Relaxed point defects in ZnGeSb2 (I-42d)

Each is one defect in a periodic cell, named by the atoms that it adds and removes. Nearby atoms may have rearranged, and its site needn't be the most stable one. Unless it was free, the lattice is the bulk crystal's, which may come from another functional.

One Sb vacancy (Ge12Sb23Zn12, charge -3), relaxed in r2SCAN+rVV10:
47
Lattice="3.0444 -9.1331 -6.0522 3.0444 9.1331 -6.0522 9.1331 -3.0444 6.0522" pbc="T T T"
Zn 6.051 -2.992 -9.144
Zn 6.096 2.97 -9.143
Sb 7.642 -1.494 -7.707
Sb 4.643 -4.546 -7.58
Sb 4.588 1.466 -7.614
Zn 3.087 -3.057 -6.09
Zn 9.111 -3.045 -6.137
Ge 6.089 -0.099 -6.072
Zn 3.066 3.024 -6.085
Ge 5.739 -6.365 -5.859
Zn 3.668 -8.541 -5.447
Sb 7.564 -4.636 -4.698
Sb 13.843 -4.441 -4.708
Sb 10.636 -1.541 -4.597
Sb 7.643 1.507 -4.611
Sb 4.556 4.556 -4.563
Sb 4.497 -1.532 -4.477
Ge 5.471 -8.75 -3.473
Ge 6.136 -3.094 -3.088
Ge 12.175 -3.118 -3.104
Zn 9.117 -0.018 -3.07
Zn 9.015 -6.095 -3.049
Ge 6.071 2.985 -3.045
Zn 3.011 -0.023 -2.899
Sb 7.507 -7.799 -1.728
Sb 4.638 -4.683 -1.566
Sb 7.642 4.556 -1.557
Sb 10.63 -4.636 -1.548
Sb 7.587 -1.501 -1.5
Sb 10.661 1.479 -1.549
Sb 4.514 1.541 -1.42
Sb 10.884 -10.768 -1.345
Sb 1.471 -1.383 -1.225
Ge 9.158 -9.141 -0.104
Zn 6.247 -6.188 -0.108
Ge 3.121 -3.06 0.013
Ge 9.158 -3.045 -0.008
Ge 9.158 3.034 0.016
Zn 6 -0.06 0.055
Sb 10.699 -7.622 1.485
Sb 7.594 -4.595 1.497
Sb 10.709 -1.522 1.547
Sb 7.553 1.511 1.516
Sb 4.422 -1.409 1.673
Ge 9.223 -6.027 3.116
Zn 6.188 -2.987 3.092
Ge 9.129 0.03 3.058

One Sb vacancy (Ge12Sb23Zn12, charge +1), relaxed in r2SCAN+rVV10:
47
Lattice="3.0444 -9.1331 -6.0522 3.0444 9.1331 -6.0522 9.1331 -3.0444 6.0522" pbc="T T T"
Zn 6.181 -3.097 -8.994
Zn 5.85 3.257 -8.891
Sb 7.706 -1.5 -7.635
Sb 4.631 -4.566 -7.513
Sb 4.585 1.477 -7.532
Zn 9.148 -3.115 -6.066
Zn 3.094 -3.025 -6.095
Ge 12.137 -0.012 -6.076
Ge 6.169 -0.064 -6.043
Zn 3.079 3.014 -6.026
Ge 5.729 -6.381 -5.74
Sb 7.517 -4.631 -4.675
Sb 10.608 -1.543 -4.559
Sb 13.759 -4.608 -4.454
Sb 4.544 -1.51 -4.537
Sb 7.642 1.549 -4.536
Sb 4.568 4.55 -4.535
Ge 5.888 -8.94 -3.286
Zn 9.114 -6.046 -3.101
Ge 6.148 -3.055 -3.069
Ge 12.179 -3.06 -3.021
Zn 9.164 0.025 -3.045
Zn 3.164 0.081 -3.012
Ge 6.091 3.022 -2.967
Sb 7.595 -7.633 -1.664
Sb 10.63 -4.607 -1.552
Sb 10.67 -10.625 -1.533
Sb 4.647 -4.608 -1.526
Sb 1.655 -1.474 -1.516
Sb 7.634 -1.476 -1.543
Sb 10.703 1.487 -1.516
Sb 7.668 4.605 -1.538
Sb 4.484 1.596 -1.381
Zn 12.015 5.887 -0.17
Zn 6.069 -0.024 -0.054
Zn 6.181 -6.169 -0.042
Ge 3.124 -3.073 0.033
Ge 9.151 -3.031 -0.006
Ge 9.179 3.028 0.003
Sb 10.65 -7.551 1.432
Sb 7.576 -4.551 1.485
Sb 10.686 -1.513 1.543
Sb 4.573 -1.444 1.547
Sb 7.562 1.53 1.461
Zn 6.116 -3.011 3.008
Ge 9.167 0.068 3.031
Ge 9.158 -6.033 3.056

One Sb vacancy (Ge12Sb23Zn12, charge -1), relaxed in r2SCAN+rVV10:
47
Lattice="3.0444 -9.1331 -6.0522 3.0444 9.1331 -6.0522 9.1331 -3.0444 6.0522" pbc="T T T"
Zn 6.181 -3.021 -9.005
Zn 5.892 3.228 -8.888
Sb 7.752 -1.516 -7.583
Sb 4.687 -4.567 -7.529
Sb 4.599 1.471 -7.521
Zn 3.122 -3.033 -6.141
Ge 12.115 -0.021 -6.086
Zn 9.099 -3.152 -6.043
Ge 6.167 -0.08 -6.045
Zn 3.096 3.035 -6.019
Ge 5.718 -6.433 -5.833
Sb 7.504 -4.708 -4.648
Sb 7.668 1.536 -4.556
Sb 13.752 -4.589 -4.475
Sb 10.59 -1.564 -4.545
Sb 4.542 -1.521 -4.524
Sb 4.579 4.58 -4.522
Ge 5.736 -8.836 -3.267
Zn 9.086 -6.061 -3.07
Ge 6.146 -3.063 -3.091
Ge 12.163 -3.045 -3.029
Zn 9.146 0.02 -3.035
Zn 3.153 0.076 -3.005
Ge 6.103 3.019 -3.004
Sb 10.683 -10.597 -1.553
Sb 7.589 -7.668 -1.642
Sb 4.654 -4.585 -1.511
Sb 10.639 -4.612 -1.531
Sb 1.637 -1.493 -1.518
Sb 7.615 -1.488 -1.519
Sb 10.722 1.478 -1.525
Sb 7.664 4.596 -1.527
Sb 4.543 1.574 -1.398
Zn 11.986 5.906 -0.205
Zn 6.196 -6.15 -0.05
Ge 3.124 -3.035 0.042
Ge 9.158 -3.023 -0.01
Zn 6.061 -0.031 -0.003
Ge 9.18 3.031 -0.024
Sb 10.699 -7.61 1.407
Sb 7.591 -4.549 1.506
Sb 7.576 1.543 1.479
Sb 10.697 -1.505 1.551
Sb 4.508 -1.393 1.616
Ge 9.19 -6.07 3.013
Zn 6.095 -2.988 3.003
Ge 9.185 0.114 3.014

One Sb vacancy (Ge12Sb23Zn12, charge -2, atomic moments summing to 0.5 μB), loosely relaxed in r2SCAN+rVV10:
47
Lattice="3.0444 -9.1331 -6.0522 3.0444 9.1331 -6.0522 9.1331 -3.0444 6.0522" pbc="T T T"
Ge 8.717 0.145 -9.333
Zn 6.049 -2.912 -9.235
Zn 5.961 3.053 -9.049
Sb 4.607 -4.502 -7.713
Sb 7.612 -1.597 -7.605
Sb 4.548 1.446 -7.584
Ge 5.737 -6.297 -6.065
Zn 9.091 -3.145 -6.065
Ge 6.075 -0.093 -6.054
Ge 12.154 -0.082 -6.118
Zn 3.049 3.018 -6.059
Zn 4.041 -8.222 -5.407
Sb 13.884 -4.322 -4.792
Sb 7.486 -4.72 -4.663
Sb 7.622 1.502 -4.579
Sb 4.548 4.57 -4.562
Sb 4.465 -1.561 -4.515
Sb 10.582 -1.575 -4.549
Zn 9.033 -6.137 -3.079
Ge 6.095 -3.101 -3.099
Ge 12.173 -3.138 -3.114
Zn 2.977 -0.047 -2.961
Zn 9.106 -0.01 -3.039
Ge 6.07 3.016 -3.044
Sb 7.526 -7.747 -1.662
Sb 4.61 -4.666 -1.556
Sb 10.607 -4.649 -1.57
Sb 7.57 -1.521 -1.52
Sb 4.504 1.517 -1.505
Sb 10.675 1.479 -1.543
Sb 7.649 4.552 -1.529
Sb 10.926 -10.756 -1.289
Sb 1.49 -1.354 -1.204
Zn 12.206 -6.126 -0.098
Zn 6.187 -6.173 -0.049
Ge 3.122 -3.059 0.022
Ge 9.134 -3.064 -0.026
Zn 6.004 -0.032 -0.004
Ge 9.208 3.055 0.019
Sb 10.661 -7.618 1.438
Sb 7.593 -4.588 1.527
Sb 10.666 -1.531 1.529
Sb 7.558 1.523 1.459
Sb 4.537 -1.467 1.646
Ge 9.072 0.017 3.017
Ge 9.227 -6.014 3.133
Zn 6.216 -3.002 3.144

One Zn vacancy (Ge12Sb24Zn11, charge -2), relaxed in r2SCAN+rVV10:
47
Lattice="3.0444 -9.1331 -6.0522 3.0444 9.1331 -6.0522 9.1331 -3.0444 6.0522" pbc="T T T"
Zn 6.043 -2.929 -9.203
Sb 4.572 -4.484 -7.652
Sb 7.597 -1.553 -7.582
Sb 4.566 1.546 -7.593
Ge 6.014 -6.083 -6.082
Zn 9.129 -3.06 -6.065
Ge 6.048 -0.019 -6.052
Zn 3.052 3.033 -6.048
Sb 4.406 -7.804 -4.802
Sb 13.866 -4.359 -4.771
Sb 7.603 -4.58 -4.555
Sb 4.469 -1.516 -4.483
Sb 10.617 -1.536 -4.525
Sb 7.621 1.515 -4.546
Sb 4.551 4.587 -4.542
Zn 3.111 -6.203 -3.158
Ge 6.039 -9.084 -3.086
Ge 12.212 -3.099 -3.082
Zn 9.124 -6.081 -3.029
Ge 6.074 -3.054 -3.033
Zn 9.118 -0.005 -3.022
Ge 6.084 3.045 -3.029
Zn 2.914 -0.058 -2.894
Sb 4.573 -4.668 -1.555
Sb 7.621 -7.617 -1.522
Sb 10.649 -4.587 -1.51
Sb 7.59 -1.498 -1.491
Sb 4.534 1.506 -1.508
Sb 10.664 1.489 -1.527
Sb 7.646 4.581 -1.51
Sb 10.892 -10.756 -1.285
Sb 1.351 -1.438 -1.239
Ge 9.156 -9.188 -0.03
Zn 6.128 -6.095 0.005
Zn 12.179 -6.109 -0.011
Ge 3.091 -3.045 -0.016
Ge 9.128 -3.05 0.018
Zn 6.063 0.018 0.026
Ge 9.204 3.074 0.016
Sb 10.682 -7.642 1.509
Sb 10.681 -1.521 1.547
Sb 7.599 1.557 1.502
Sb 7.594 -4.578 1.573
Sb 4.64 -1.537 1.595
Ge 9.082 -0.005 3.037
Ge 9.216 -6.078 3.065
Zn 6.231 -2.975 3.158

One Ge vacancy (Ge11Sb24Zn12, charge -4), loosely relaxed in r2SCAN+rVV10:
47
Lattice="3.0444 -9.1331 -6.0522 3.0444 9.1331 -6.0522 9.1331 -3.0444 6.0522" pbc="T T T"
Zn 6.139 -0.038 -12.043
Ge 9.14 -0.165 -9.012
Zn 6.206 -2.898 -8.877
Zn 5.978 2.927 -8.877
Sb 4.561 -4.515 -7.523
Sb 7.422 -1.21 -7.259
Sb 4.684 1.332 -7.217
Zn 8.965 -2.991 -6.155
Ge 6.059 -6.151 -6.039
Ge 12.176 -0.021 -6.038
Ge 6.117 6.054 -6.038
Zn 3.074 -2.963 -5.932
Zn 9.101 2.895 -5.934
Sb 7.288 1.329 -4.866
Sb 4.838 -1.362 -4.844
Sb 10.554 -1.542 -4.576
Sb 7.608 -4.592 -4.53
Sb 4.491 4.639 -4.456
Sb 4.556 -7.654 -4.418
Sb 13.706 -4.53 -4.425
Zn 9.014 0.149 -3.258
Zn 3.173 -0.115 -3.222
Ge 5.954 -3.05 -3.116
Ge 6.167 3.021 -3.135
Zn 9.138 -6.1 -3.035
Ge 12.199 -2.868 -2.944
Sb 7.615 -1.517 -1.661
Sb 4.561 1.502 -1.598
Sb 10.571 1.514 -1.567
Sb 10.696 -10.702 -1.485
Sb 7.62 -7.618 -1.529
Sb 4.6 -4.667 -1.461
Sb 10.681 -4.591 -1.543
Sb 1.604 -1.477 -1.537
Sb 7.556 4.634 -1.506
Ge 9.117 -3.037 -0.068
Zn 6.135 0.001 -0.12
Zn 12.225 0.062 -0.097
Ge 9.136 3.119 0.001
Sb 7.598 -4.602 1.497
Sb 4.677 -1.518 1.46
Sb 10.715 -1.521 1.456
Sb 7.598 1.509 1.485
Sb 10.73 -7.661 1.566
Ge 9.165 -6.097 3.036
Zn 6.115 -3.057 3.026
Ge 9.177 -0.016 3.012

One Ge vacancy (Ge11Sb24Zn12, charge -3, atomic moments summing to 0.6 μB), loosely relaxed in r2SCAN+rVV10:
47
Lattice="3.0444 -9.1331 -6.0522 3.0444 9.1331 -6.0522 9.1331 -3.0444 6.0522" pbc="T T T"
Ge 9.104 -0.147 -9.001
Zn 6.16 -2.935 -8.917
Zn 5.999 2.938 -8.905
Sb 4.549 -4.522 -7.523
Sb 7.343 -1.233 -7.288
Sb 4.765 1.305 -7.25
Ge 6.07 -6.144 -6.05
Zn 8.978 -2.98 -6.128
Zn 3.112 3.072 -6.116
Ge 12.183 -0.009 -6.039
Ge 6.12 6.059 -6.039
Zn 3.071 -2.975 -5.921
Zn 9.117 2.918 -5.932
Sb 4.827 -1.377 -4.843
Sb 7.315 1.38 -4.837
Sb 10.575 -1.529 -4.567
Sb 7.605 -4.576 -4.539
Sb 13.719 -4.537 -4.469
Sb 4.508 4.623 -4.474
Sb 4.554 -7.635 -4.444
Zn 3.167 -0.117 -3.221
Zn 9.018 0.14 -3.229
Ge 5.957 -3.048 -3.105
Ge 6.165 3.035 -3.108
Zn 9.133 -6.095 -3.031
Ge 12.222 -2.913 -2.943
Sb 7.61 -1.521 -1.648
Sb 4.562 1.498 -1.603
Sb 10.596 1.493 -1.564
Sb 10.691 -10.696 -1.496
Sb 7.607 -7.613 -1.528
Sb 4.6 -4.663 -1.467
Sb 10.679 -4.601 -1.537
Sb 1.611 -1.476 -1.538
Sb 7.571 4.645 -1.506
Ge 9.121 -3.039 -0.063
Zn 6.114 -0.009 -0.109
Zn 0.058 -0.021 0.037
Ge 9.131 3.093 0.013
Sb 7.598 -4.589 1.499
Sb 4.65 -1.51 1.479
Sb 10.709 -1.525 1.461
Sb 7.577 1.505 1.486
Sb 10.716 -7.648 1.573
Ge 9.159 -6.086 3.048
Zn 6.112 -3.044 3.02
Ge 9.166 -0.007 3.012

One interstitial Sb atom (Ge12Sb25Zn12, charge +1), loosely relaxed in r2SCAN+rVV10:
49
Lattice="3.0444 -9.1331 -6.0522 3.0444 9.1331 -6.0522 9.1331 -3.0444 6.0522" pbc="T T T"
Zn 6.748 -2.72 -9.422
Sb 7.69 -1.411 -7.493
Sb 4.509 1.663 -7.521
Sb 4.018 -4.866 -7.217
Ge 6.074 -6.121 -6.075
Zn 9.187 -3.028 -6.116
Ge 6.036 0.079 -6.079
Ge 12.204 -0.104 -5.993
Zn 3.248 8.936 -5.944
Sb 4.786 4.608 -4.855
Sb 7.736 -4.608 -4.657
Sb 13.525 -4.523 -4.565
Sb 4.592 -1.523 -4.553
Sb 7.65 1.523 -4.566
Sb 4.593 -7.662 -4.483
Sb 10.554 -1.505 -4.484
Ge 6.032 3.039 -3.166
Ge 6.235 -3.06 -3.149
Zn 3.059 -0.041 -3.064
Ge 6.208 -9.132 -3.023
Zn 3.095 -6.106 -3.016
Zn 9.136 -6.089 -3.035
Ge 12.131 -2.956 -2.954
Zn 9.09 0.035 -2.986
Ge 12.156 2.994 -3.005
Sb 7.47 4.689 -1.772
Sb 4.786 -4.654 -1.66
Sb 1.617 -1.585 -1.557
Sb 4.528 1.531 -1.608
Sb 7.737 -7.634 -1.487
Sb 10.591 -4.547 -1.53
Sb 7.571 -1.464 -1.511
Sb 10.531 1.587 -1.478
Sb 10.473 -11.123 -1.247
Ge 3.364 -3.035 -0.213
Ge 8.855 3.165 -0.151
Zn 6.108 0.151 -0.067
Zn 6.166 -6.15 -0.025
Ge 9.097 -3.013 -0.022
Zn 12.002 -5.917 0.134
Zn 12.026 0.088 0.059
Sb 4.705 -1.436 1.424
Sb 7.625 -4.607 1.486
Sb 10.677 -7.648 1.571
Sb 10.62 -1.561 1.584
Sb 7.612 1.508 1.594
Sb 10.715 1.869 2.286
Zn 6.076 -3.082 2.863
Ge 8.755 -0.418 3.18

One interstitial Sb atom (Ge12Sb25Zn12, charge -1), relaxed in r2SCAN+rVV10:
49
Lattice="3.0444 -9.1331 -6.0522 3.0444 9.1331 -6.0522 9.1331 -3.0444 6.0522" pbc="T T T"
Zn 6.253 -2.74 -9.313
Zn 6.017 3.113 -8.89
Ge 9.511 -0.147 -8.781
Sb 4.637 -4.179 -7.793
Sb 7.673 -1.535 -7.455
Sb 4.548 1.582 -7.449
Ge 5.879 -5.789 -6.115
Zn 3.085 -2.93 -6.08
Ge 6.173 0.08 -5.993
Zn 8.993 3.138 -6.024
Zn 3.126 3.273 -6.023
Zn 9.149 -3.04 -5.938
Sb 3.72 -6.942 -5.122
Sb 5.292 -9.207 -4.997
Sb 13.758 -4.331 -4.685
Sb 7.597 -4.556 -4.488
Sb 4.565 -1.418 -4.511
Sb 10.637 -1.429 -4.501
Sb 4.69 4.717 -4.541
Sb 7.568 1.678 -4.411
Zn 9.092 0.092 -3.052
Zn 9.122 -6.049 -2.988
Ge 6.085 -2.995 -3.018
Ge 12.208 -2.952 -3.031
Zn 2.96 0.035 -3.042
Zn 9.222 5.601 -2.89
Ge 5.783 2.91 -2.831
Sb 10.338 -10.395 -1.896
Sb 1.387 -1.554 -1.69
Sb 4.537 -4.5 -1.508
Sb 10.657 -4.504 -1.529
Sb 7.584 -1.391 -1.524
Sb 10.624 1.537 -1.526
Sb 7.622 -7.417 -1.353
Sb 7.474 4.485 -1.433
Sb 4.107 1.215 -0.997
Ge 9.147 -9.019 0.043
Ge 9.183 -2.882 -0.042
Ge 3.161 -2.793 0.018
Ge 9.169 3.126 0.012
Zn 6.172 0.036 0.142
Sb 7.644 -4.531 1.377
Sb 10.752 -1.364 1.492
Sb 7.638 1.649 1.527
Sb 10.755 -7.528 1.553
Sb 5.062 -1.628 1.838
Ge 9.022 -6.128 2.865
Ge 9.213 0.166 2.982
Zn 8.781 -2.943 5.485

One interstitial Sb atom (Ge12Sb25Zn12, charge -3), loosely relaxed in r2SCAN+rVV10:
49
Lattice="3.0444 -9.1331 -6.0522 3.0444 9.1331 -6.0522 9.1331 -3.0444 6.0522" pbc="T T T"
Zn 6.112 -3.06 -9.145
Ge 9.081 -0.019 -9.012
Sb 4.516 1.578 -7.706
Sb 4.661 -4.552 -7.553
Sb 7.547 -1.601 -7.506
Ge 6.22 -6.145 -6.132
Zn 9.162 -3.175 -6.089
Zn 3.094 -3.073 -6.142
Ge 6.041 0.096 -6.144
Zn 3.081 2.877 -5.938
Sb 13.777 -4.622 -4.687
Sb 10.753 -1.545 -4.729
Sb 4.245 -1.237 -4.7
Sb 7.759 1.631 -4.747
Sb 4.581 -7.659 -4.623
Sb 4.61 4.531 -4.581
Sb 7.851 -4.828 -4.461
Sb 10.229 -6.836 -3.943
Sb 2.089 1.584 -3.887
Ge 5.732 -3.178 -3.749
Zn 9.14 -0.062 -3.322
Zn 3.042 -6.116 -3.174
Ge 12.207 -3.139 -3.165
Ge 6.213 3.024 -3.105
Ge 11.94 2.753 -2.966
Zn 3.332 -0.243 -2.533
Sb 7.682 -2.06 -2.341
Sb 10.836 -10.604 -1.702
Sb 7.788 -7.59 -1.667
Sb 10.671 -4.768 -1.674
Sb 4.572 -4.548 -1.729
Sb 7.738 4.639 -1.652
Zn 8.029 -4.569 -1.649
Sb 1.453 -1.705 -1.557
Sb 4.878 1.443 -1.383
Sb 10.113 0.966 -1.098
Zn 6.258 -5.945 -0.207
Ge 9.302 -9.158 -0.13
Ge 3.107 -3.094 -0.06
Ge 8.888 3.021 0.121
Sb 8.204 -0.844 0.162
Ge 9.921 -2.903 0.367
Zn 5.984 0.49 0.703
Sb 7.891 -4.47 1.395
Sb 10.7 -7.555 1.475
Sb 4.547 -1.502 1.549
Ge 9.185 0.232 2.759
Zn 6.263 -3.016 2.86
Zn 9.174 -3.055 5.91

One interstitial Sb atom (Ge12Sb25Zn12, charge +2, atomic moments summing to 0.5 μB), relaxed in r2SCAN+rVV10:
49
Lattice="3.0444 -9.1331 -6.0522 3.0444 9.1331 -6.0522 9.1331 -3.0444 6.0522" pbc="T T T"
Zn 6.268 -3.002 -8.993
Sb 4.619 1.496 -7.628
Sb 4.389 -4.621 -7.496
Sb 7.671 -1.491 -7.508
Ge 6.093 -6.096 -6.083
Zn 3.15 2.952 -6.129
Zn 9.131 -3.053 -6.031
Ge 6.1 0.007 -6.042
Ge 12.099 -0.046 -6.019
Sb 4.549 -7.628 -4.562
Sb 7.643 -4.583 -4.569
Sb 13.669 -4.547 -4.579
Sb 4.542 -1.53 -4.564
Sb 7.705 1.492 -4.551
Sb 4.706 4.549 -4.611
Sb 10.588 -1.561 -4.481
Ge 6.114 -9.147 -3.081
Zn 3.072 -6.096 -3.073
Ge 6.092 -3.07 -3.076
Zn 3.092 -0.007 -3.062
Ge 6.115 2.945 -3.063
Zn 9.08 -6.098 -3.025
Ge 12.144 -3.075 -3.001
Zn 9.096 -0.066 -2.986
Sb 7.465 4.692 -1.681
Sb 4.584 -4.617 -1.566
Sb 1.54 -1.5 -1.594
Sb 10.606 1.535 -1.569
Sb 7.6 -7.62 -1.524
Sb 10.589 -4.6 -1.523
Sb 7.534 -1.499 -1.513
Sb 4.547 1.495 -1.539
Sb 10.456 -10.917 -1.337
Ge 8.95 3.179 -0.164
Ge 9.062 -3.055 -0.051
Ge 3.128 -2.988 -0.112
Zn 6.085 -6.095 -0.044
Zn 12.085 -6.017 0.035
Zn 0.086 -0.06 -0.01
Zn 6.085 0.065 -0.031
Sb 4.631 -1.478 1.45
Sb 10.682 -7.672 1.481
Sb 7.57 -4.601 1.488
Sb 10.595 -1.589 1.544
Sb 7.547 1.555 1.516
Sb 10.752 1.54 1.584
Zn 6.052 -3.067 2.913
Ge 9.165 -6.111 2.958
Ge 8.861 -0.219 3.153

One interstitial Zn atom (Ge12Sb24Zn13, charge +2), loosely relaxed in r2SCAN+rVV10:
49
Lattice="3.0444 -9.1331 -6.0522 3.0444 9.1331 -6.0522 9.1331 -3.0444 6.0522" pbc="T T T"
Zn 6.172 -3.067 -9.077
Ge 9.137 -0.014 -9.081
Zn 6.082 3.056 -9.066
Sb 4.558 -4.567 -7.544
Sb 7.54 -1.488 -7.549
Sb 4.514 1.604 -7.543
Ge 6.09 -6.111 -6.035
Zn 9.048 -2.995 -6.037
Ge 12.139 -0.005 -6.01
Ge 6.043 0.064 -6.022
Sb 13.727 -4.561 -4.583
Sb 4.642 4.577 -4.579
Sb 4.53 -7.618 -4.498
Sb 7.679 -4.616 -4.542
Sb 4.584 -1.563 -4.535
Sb 10.618 -1.561 -4.511
Sb 7.687 1.506 -4.531
Zn 9.167 -6.138 -3.025
Ge 6.138 -3.089 -3.037
Ge 12.174 -3.067 -2.997
Zn 9.115 -0.07 -2.998
Zn 3.128 -0.041 -3.019
Ge 6.109 3.015 -3.042
Sb 7.496 4.737 -1.615
Sb 7.619 -7.597 -1.51
Sb 4.586 -4.61 -1.527
Sb 10.639 -4.612 -1.514
Sb 1.534 -1.479 -1.535
Sb 7.584 -1.511 -1.49
Sb 4.579 1.5 -1.505
Sb 10.576 1.575 -1.549
Sb 10.575 -10.748 -1.423
Ge 3.104 -2.996 -0.068
Ge 9.033 3.21 -0.128
Zn 6.097 -6.089 -0.01
Zn 12.163 -6.046 0.004
Ge 9.112 -3.067 -0.014
Zn 0.066 0.003 0.006
Zn 6.122 0.046 -0.008
Zn 12.116 0.031 0.029
Sb 10.713 -7.631 1.496
Sb 7.591 -4.594 1.52
Sb 4.623 -1.489 1.494
Sb 7.668 1.53 1.494
Zn 10.694 1.556 1.516
Sb 10.682 -1.602 1.56
Ge 9.18 -6.094 3
Zn 6.117 -3.016 2.961
Ge 9.109 -0.117 3.112

Sb in place of one Zn atom (Ge12Sb25Zn11, charge +1), relaxed in r2SCAN+rVV10:
48
Lattice="3.0444 -9.1331 -6.0522 3.0444 9.1331 -6.0522 9.1331 -3.0444 6.0522" pbc="T T T"
Zn 6.019 3.025 -9.087
Zn 6.24 -3.063 -8.98
Sb 4.578 -4.5 -7.577
Sb 7.69 -1.525 -7.521
Sb 4.563 1.566 -7.502
Ge 6.039 -6.122 -6.095
Ge 6.108 -0.016 -6.06
Ge 12.109 0.035 -6.054
Zn 9.105 -3.074 -5.981
Zn 9.148 3 -6.023
Zn 3.037 3.073 -6.033
Sb 4.502 -1.499 -4.562
Sb 4.519 -7.661 -4.521
Sb 7.553 -4.585 -4.527
Sb 10.577 -1.483 -4.518
Sb 7.62 1.527 -4.514
Sb 4.541 4.577 -4.53
Sb 13.494 -4.743 -4.16
Zn 3.152 0.247 -3.2
Ge 6.137 -9.202 -3.069
Zn 9.106 -6.05 -3.03
Ge 6.04 -3.027 -3.032
Zn 9.154 0.076 -2.99
Ge 6.118 3.098 -3.016
Zn 9.125 6.082 -3.011
Ge 12.071 -2.946 -2.92
Sb 1.995 -1.704 -1.843
Sb 10.573 -10.525 -1.59
Sb 7.583 -7.57 -1.55
Sb 4.622 -4.696 -1.542
Sb 10.59 -4.57 -1.475
Sb 7.611 -1.485 -1.546
Sb 4.604 1.531 -1.51
Sb 10.694 1.558 -1.478
Sb 7.607 4.647 -1.463
Zn 6.094 -0.017 -0.054
Sb 12.125 5.768 -0.141
Zn 12.165 -6.067 -0.037
Ge 3.144 -3.153 -0.01
Ge 9.035 -3.06 0.016
Ge 9.101 3.056 0.024
Sb 10.688 -7.625 1.457
Sb 4.66 -1.551 1.461
Sb 10.584 -1.462 1.463
Sb 7.495 1.546 1.485
Sb 7.557 -4.592 1.572
Ge 9.195 -6.1 2.991
Ge 9.123 0.112 2.968

Sb in place of one Ge atom (Ge23Sb49Zn24, charge +1), relaxed in r2SCAN+rVV10:
96
Lattice="-9.1331 -9.1331 -6.0522 9.1331 -9.1331 -6.0522 6.0887 -6.0887 12.1043" pbc="T T T"
Sb 1.497 -16.749 -10.617
Zn 0.035 -15.189 -9.13
Sb -1.614 -16.612 -7.677
Sb 1.524 -13.727 -7.57
Zn 3.069 -15.194 -6.073
Ge 0.001 -12.18 -6.053
Ge 6.091 -12.179 -6.066
Zn 3.037 -9.158 -6.044
Sb -4.514 -10.663 -4.572
Sb 7.638 -10.653 -4.56
Sb 4.513 -7.607 -4.554
Sb 4.544 -19.787 -4.541
Sb -1.554 -13.696 -4.542
Sb 4.546 -13.686 -4.539
Sb 1.547 -10.67 -4.534
Sb -1.557 -7.616 -4.537
Sb 1.647 -16.656 -4.431
Zn 9.101 -12.216 -3.075
Ge -6.05 -9.119 -3.067
Ge 6.055 -9.149 -3.059
Zn 3.074 -18.306 -2.981
Ge -0.017 -15.185 -2.982
Ge 6.091 -15.221 -3.03
Zn -3.05 -12.178 -3.027
Zn 3.045 -12.182 -3.021
Ge -0.001 -9.138 -3.027
Zn -3.044 -6.091 -3.026
Zn 3.041 -6.093 -3.019
Sb 10.755 -10.793 -1.631
Sb 1.514 -19.766 -1.497
Sb 4.579 -16.767 -1.503
Sb -4.552 -13.686 -1.517
Sb 7.612 -13.678 -1.514
Sb 1.523 -13.65 -1.487
Sb -1.522 -10.689 -1.519
Sb 4.564 -10.686 -1.509
Sb -4.563 -7.586 -1.512
Sb 1.518 -7.588 -1.52
Sb -1.518 -4.602 -1.517
Sb 4.559 -4.59 -1.52
Zn 6.105 -18.268 -0.005
Ge 3.033 -15.231 0.007
Ge 9.136 -15.233 -0.003
Zn -0.013 -12.163 0.015
Zn 6.059 -12.214 -0.017
Ge -3.038 -9.137 -0.001
Ge 3.035 -9.136 0
Sb 9.136 -9.141 -0.005
Zn -0.006 -6.104 -0.008
Zn 6.057 -6.066 0.025
Ge 3.04 -3.041 -0.007
Sb 4.585 -19.777 1.493
Sb 1.486 -16.744 1.523
Sb 7.584 -16.747 1.513
Sb -1.497 -13.701 1.511
Sb 4.582 -13.716 1.518
Sb 10.682 -13.711 1.509
Sb 1.49 -10.65 1.518
Sb -1.491 -7.616 1.511
Sb 4.586 -7.619 1.509
Sb 1.501 -4.586 1.492
Sb 7.477 -10.748 1.627
Ge 3.045 -18.264 3.03
Ge 9.139 -18.268 3.026
Zn -0.011 -15.22 3.027
Zn 6.09 -15.229 3.022
Zn 12.182 -15.226 3.029
Ge -3.043 -12.178 3.03
Ge 3.043 -12.175 3.027
Zn 0 -9.132 3.029
Ge 3.045 -6.092 3.031
Ge 9.147 -12.219 3.069
Zn 6.054 -9.097 3.077
Sb -1.527 -16.718 4.532
Sb 4.573 -16.719 4.533
Sb 10.652 -16.714 4.534
Sb 1.525 -13.733 4.529
Sb 13.701 -13.73 4.532
Sb -1.519 -10.629 4.532
Sb 1.528 -7.648 4.537
Sb 7.599 -13.756 4.558
Sb 4.552 -10.634 4.557
Sb 7.626 -7.647 4.562
Zn 3.059 -15.216 6.032
Ge 0.009 -12.176 6.042
Ge 6.085 -12.185 6.061
Ge 12.179 -12.189 6.053
Zn 3.041 -9.129 6.067
Zn 9.138 -9.146 6.078
Ge 6.092 -6.097 6.063
Zn 3.078 -3.077 6.075
Sb 1.551 -10.662 7.565
Sb 7.635 -10.666 7.569
Sb 4.537 -7.613 7.57
Ge 6.088 -9.138 9.081
Zn 6.088 -6.092 12.088
